Relaxed point defects in AgCO2 (P21/c)

Each is one defect in a periodic cell, named by the atoms that it adds and removes. Nearby atoms may have rearranged, and its site needn't be the most stable one. Unless it was free, the lattice is the bulk crystal's, which may come from another functional.

Cd in place of one Ag atom (Ag23C24CdO48, charge +1), loosely relaxed in r2SCAN:
96
Lattice="-2.1537 -6.3079 9.2061 2.1537 -6.3079 -9.2061 10.0435 -6.3079 -0.0015" pbc="T T T"
O 8.077 -10.539 -8.211
O 3.584 -8.037 -8.097
Cd 2.172 -6.347 -7.645
Ag 4.381 -9.452 -5.989
Ag 7.631 -9.44 -6.026
O 3.028 -5.078 -5.827
O 6.374 -11.306 -5.719
O 9.774 -11.318 -5.743
O 1.828 -7.464 -5.663
O 5.187 -7.391 -5.636
C 3.077 -5.659 -4.698
C 9.126 -13.323 -4.582
C 6.445 -11.94 -4.63
C 9.806 -11.929 -4.638
C 2.414 -7.05 -4.606
C 5.76 -7 -4.58
O 3.614 -5.209 -3.657
O 7.027 -11.551 -3.579
O 3.679 -11.519 -3.59
O 10.36 -11.525 -3.578
O 9.193 -13.954 -3.494
O 2.473 -7.666 -3.521
O 9.151 -7.661 -3.464
O 5.832 -7.634 -3.492
Ag 1.138 -9.502 -3.173
Ag 4.581 -9.502 -3.188
Ag 7.877 -9.513 -3.202
Ag 1.233 -3.19 -3.198
Ag 6.625 -12.671 -1.409
Ag 3.283 -12.613 -1.425
Ag 9.88 -12.634 -1.4
Ag 3.193 -6.325 -1.412
Ag 6.513 -6.333 -1.418
O 1.916 -10.796 -1.12
O 5.312 -10.802 -1.115
O 8.643 -10.736 -1.099
O 5.239 -4.489 -1.134
O 1.925 -4.429 -1.1
O 7.488 -14.74 -1.015
O 0.734 -8.368 -1.022
O 4.099 -8.376 -1.022
O 7.438 -8.332 -0.983
O 0.779 -2 -1.026
C 5.34 -3.842 -0.054
C 8.708 -16.539 -0.013
C 4.704 -15.05 -0.003
C 8.057 -15.124 0.043
C 1.981 -10.171 -0.028
C 5.394 -10.153 -0.038
C 8.738 -10.094 -0.019
C 1.327 -8.761 0.023
C 4.698 -8.762 0.02
C 8.111 -8.672 0.02
C 2.019 -3.793 -0.016
C 1.358 -2.383 0.026
O 2.526 -10.592 1.033
O 5.997 -10.527 1.009
O 9.313 -10.489 1.034
O 2.596 -4.188 1.033
O 9.264 -16.947 1.055
O 8.144 -14.48 1.122
O 4.817 -14.409 1.077
O 1.419 -8.124 1.106
O 4.774 -8.123 1.107
O 8.308 -7.958 1.055
Ag 6.868 -12.59 1.405
Ag 3.616 -12.538 1.394
Ag 0.122 -6.253 1.408
Ag 3.412 -6.276 1.414
Ag 6.602 -6.321 1.423
Ag 8.772 -15.692 3.229
Ag 8.823 -9.508 3.217
Ag 2.148 -9.439 3.177
Ag 5.505 -9.441 3.188
O 4.194 -11.271 3.484
O 7.525 -11.314 3.5
O 0.861 -4.953 3.484
O 6.369 -13.732 3.59
O -0.323 -7.379 3.57
O 3.019 -7.406 3.584
O 6.399 -7.414 3.57
C 4.269 -11.908 4.571
C 7.601 -11.946 4.589
C 0.262 -6.993 4.621
C 3.612 -7.024 4.632
C 0.938 -5.596 4.567
C 6.933 -13.34 4.651
O 8.184 -11.551 5.637
O 4.843 -11.515 5.624
O 3.694 -7.665 5.714
O 0.338 -7.63 5.706
Ag 2.353 -9.485 5.994
Ag 5.73 -9.489 5.997
Ag 7.785 -12.647 7.795
O 6.504 -10.858 8.105
O 1.955 -8.352 8.162

Cd in place of one Ag atom (Ag23C24CdO48, charge -1), loosely relaxed in r2SCAN:
96
Lattice="-2.1537 -6.3079 9.2061 2.1537 -6.3079 -9.2061 10.0435 -6.3079 -0.0015" pbc="T T T"
O 8.061 -10.477 -8.19
Cd 2.789 -6.238 -7.985
Ag 4.21 -9.622 -5.958
Ag 7.787 -9.281 -6.045
O 1.973 -7.163 -5.808
O 9.602 -11.415 -5.669
O 6.418 -11.078 -5.693
O 5.118 -7.565 -5.63
C 2.521 -6.799 -4.727
C 3.188 -5.406 -4.728
C 9.043 -13.479 -4.575
C 9.704 -12.077 -4.602
C 6.53 -11.745 -4.631
C 5.717 -7.186 -4.586
O 2.568 -7.454 -3.653
O 3.788 -5.06 -3.674
O 10.3 -11.706 -3.555
O 7.148 -11.394 -3.586
O 9.147 -14.141 -3.51
O 3.591 -11.744 -3.482
O 5.826 -7.833 -3.511
Ag 4.436 -9.68 -3.16
Ag 8.048 -9.355 -3.209
Ag 1.353 -9.312 -3.25
Ag 1.036 -3.338 -3.108
Ag 3.504 -6.389 -1.538
Ag 6.685 -12.684 -1.436
Ag 6.488 -6.285 -1.373
Ag 9.681 -12.562 -1.331
Ag 2.751 -12.74 -1.188
O 2.203 -10.334 -1.237
O 5.345 -10.896 -1.116
O 8.499 -10.693 -1.099
O 4.347 -8.392 -1.086
O 2.036 -4.739 -1.137
O 5.285 -4.379 -1.134
O 7.506 -14.736 -1.006
O 7.434 -8.259 -1.036
O 0.666 -8.161 -1.023
O 0.6 -2.454 -0.928
C 2.153 -9.777 -0.112
C 8.608 -16.596 0.027
C 4.771 -14.941 -0.004
C 5.413 -10.263 -0.034
C 8.554 -10.081 0.006
C 4.838 -8.834 -0.014
C 8 -8.644 0.028
C 1.311 -8.495 0.011
C 2.078 -4.113 -0.039
C 5.361 -3.749 -0.042
C 8.047 -15.158 0.054
C 1.199 -2.863 0.106
O 2.746 -10.172 0.934
O 5.937 -10.663 1.047
O 2.735 -4.441 0.99
O 9.07 -17.05 1.111
O 8.128 -14.526 1.144
O 4.84 -14.323 1.098
O 9.016 -10.539 1.084
O 4.911 -8.216 1.086
O 8.127 -7.985 1.091
O 1.352 -7.866 1.107
Ag 3.728 -6.359 1.314
O 1.104 -2.354 1.255
Ag 3.33 -12.562 1.439
Ag 6.908 -12.626 1.393
Ag -0.131 -6.226 1.51
Ag 6.7 -6.239 1.451
Ag 2.337 -9.25 3.107
Ag 5.368 -9.559 3.216
Ag 8.991 -9.258 3.153
Ag 8.682 -15.852 3.262
O 0.938 -11.04 3.414
O 4.142 -11.457 3.476
O 7.562 -11.07 3.542
O 6.463 -13.544 3.614
O -0.453 -7.53 3.645
O 6.282 -7.525 3.581
O 3.12 -7.205 3.551
O 0.765 -5.14 3.594
C 4.213 -12.083 4.569
C 7.683 -11.723 4.611
C 3.713 -6.837 4.601
C 7.028 -13.13 4.663
C 0.171 -7.188 4.691
C 0.851 -5.796 4.671
O 4.773 -11.667 5.62
O 8.3 -11.352 5.648
O 0.279 -7.867 5.747
O 3.813 -7.501 5.667
O 7.102 -13.753 5.757
Ag 2.522 -9.339 5.965
Ag 5.602 -9.618 6.055
Ag 7.965 -12.614 7.771
O 6.379 -10.902 8.132
O 2.125 -8.194 8.129

Cd in place of one Ag atom (Ag23C24CdO48, atomic moments summing to 0.7 μB), loosely relaxed in r2SCAN:
96
Lattice="-2.1537 -6.3079 9.2061 2.1537 -6.3079 -9.2061 10.0435 -6.3079 -0.0015" pbc="T T T"
O 8.051 -10.468 -8.183
Cd 2.575 -6.252 -7.798
Ag 4.219 -9.583 -5.987
Ag 7.767 -9.302 -6.035
O 9.637 -11.408 -5.701
O 6.406 -11.113 -5.692
O 1.943 -7.239 -5.732
O 5.093 -7.512 -5.64
C 2.501 -6.856 -4.656
C 3.168 -5.465 -4.697
C 9.055 -13.456 -4.586
C 9.719 -12.055 -4.621
C 6.516 -11.772 -4.624
C 5.704 -7.144 -4.595
O 3.602 -11.676 -3.554
O 10.304 -11.674 -3.571
O 7.133 -11.413 -3.58
O 2.551 -7.496 -3.58
O 3.735 -5.078 -3.643
O 9.153 -14.112 -3.515
O 5.811 -7.795 -3.523
Ag 4.454 -9.631 -3.182
Ag 1.32 -9.357 -3.225
Ag 8.04 -9.383 -3.208
Ag 1.071 -3.309 -3.142
Ag 3.444 -6.374 -1.485
Ag 6.735 -12.672 -1.434
Ag 9.747 -12.582 -1.361
Ag 6.475 -6.287 -1.373
Ag 3.015 -12.63 -1.325
O 2.028 -10.547 -1.169
O 5.32 -10.905 -1.114
O 8.58 -10.673 -1.104
O 4.232 -8.431 -1.063
O 1.99 -4.663 -1.132
O 5.278 -4.384 -1.127
O 7.503 -14.756 -1.027
O 7.411 -8.271 -1.008
O 0.711 -8.222 -1.035
O 0.749 -2.254 -0.985
C 2.055 -9.94 -0.065
C 8.668 -16.581 0.009
C 8.05 -15.16 0.036
C 4.691 -14.966 0.012
C 5.405 -10.257 -0.039
C 8.639 -10.052 -0.007
C 4.771 -8.846 -0.002
C 1.32 -8.585 0.012
C 8.044 -8.622 0.028
C 2.065 -4.031 -0.044
C 5.343 -3.754 -0.034
C 1.305 -2.695 0.059
O 5.978 -10.629 1.025
O 2.613 -10.355 0.991
O 2.69 -4.388 0.995
O 9.147 -16.994 1.106
O 8.123 -14.52 1.121
O 4.773 -14.327 1.097
O 9.144 -10.489 1.062
O 4.842 -8.215 1.09
O 1.382 -7.955 1.103
O 8.215 -7.935 1.074
O 1.279 -2.148 1.195
Ag 3.647 -6.338 1.346
Ag 3.288 -12.563 1.426
Ag 6.93 -12.613 1.395
Ag 6.645 -6.254 1.452
Ag -0.084 -6.242 1.46
Ag 2.312 -9.285 3.142
Ag 5.376 -9.537 3.211
Ag 8.974 -9.322 3.172
Ag 8.652 -15.804 3.252
O 0.947 -11.14 3.413
O 4.148 -11.422 3.467
O 0.781 -5.108 3.519
O 6.461 -13.569 3.62
O 7.572 -11.111 3.555
O -0.427 -7.503 3.603
O 6.298 -7.511 3.569
O 3.111 -7.244 3.57
C 4.212 -12.049 4.559
C 7.688 -11.769 4.623
C 0.19 -7.146 4.648
C 3.695 -6.864 4.623
C 0.863 -5.75 4.601
C 7.023 -13.168 4.678
O 4.769 -11.644 5.616
O 8.314 -11.409 5.662
O 0.295 -7.805 5.717
O 3.779 -7.511 5.701
O 7.089 -13.794 5.77
Ag 5.623 -9.606 6.037
Ag 2.519 -9.368 5.981
Ag 8.047 -12.637 7.815
O 6.492 -10.9 8.124
O 1.966 -8.275 8.159
